Relaxed crystal structures

RuAl2 (I4/mmm), relaxed in PBEsol:
{"group": "I4/mmm", "cell": {"a": 3.121, "c": 8.423}, "sites": [["Ru", "2a", 0, 0, 0], ["Al", "4e", 0, 0, 0.3409]]}

TiPt2 (I4/mmm), relaxed in r2SCAN:
{"group": "I4/mmm", "cell": {"a": 3.277, "c": 8.703}, "sites": [["Ti", "2a", 0, 0, 0], ["Pt", "4e", 0, 0, 0.3447]]}

IrBe2 (I4/mmm), relaxed in r2SCAN:
{"group": "I4/mmm", "cell": {"a": 2.854, "c": 7.405}, "sites": [["Ir", "2a", 0, 0, 0], ["Be", "4e", 0, 0, 0.3357]]}

RhBe2 (I4/mmm), relaxed in r2SCAN:
{"group": "I4/mmm", "cell": {"a": 2.823, "c": 7.425}, "sites": [["Rh", "2a", 0, 0, 0], ["Be", "4e", 0, 0, 0.3342]]}

IrAl2 (I4/mmm), relaxed in r2SCAN:
{"group": "I4/mmm", "cell": {"a": 3.243, "c": 8.074}, "sites": [["Ir", "2a", 0, 0, 0], ["Al", "4e", 0, 0, 0.3382]]}

RhAl2 (I4/mmm), relaxed in r2SCAN:
{"group": "I4/mmm", "cell": {"a": 3.174, "c": 8.311}, "sites": [["Rh", "2a", 0, 0, 0], ["Al", "4e", 0, 0, 0.3404]]}

ScPd2 (I4/mmm), relaxed in r2SCAN:
{"group": "I4/mmm", "cell": {"a": 3.331, "c": 9.024}, "sites": [["Sc", "2a", 0, 0, 0], ["Pd", "4e", 0, 0, 0.339]]}

HfPt2 (I4/mmm), relaxed in r2SCAN:
{"group": "I4/mmm", "cell": {"a": 3.439, "c": 8.711}, "sites": [["Hf", "2a", 0, 0, 0], ["Pt", "4e", 0, 0, 0.3403]]}

MoSi2 (I4/mmm), relaxed in PBEsol:
{"group": "I4/mmm", "cell": {"a": 3.19, "c": 7.82}, "sites": [["Mo", "2a", 0, 0, 0], ["Si", "4e", 0, 0, 0.3351]]}
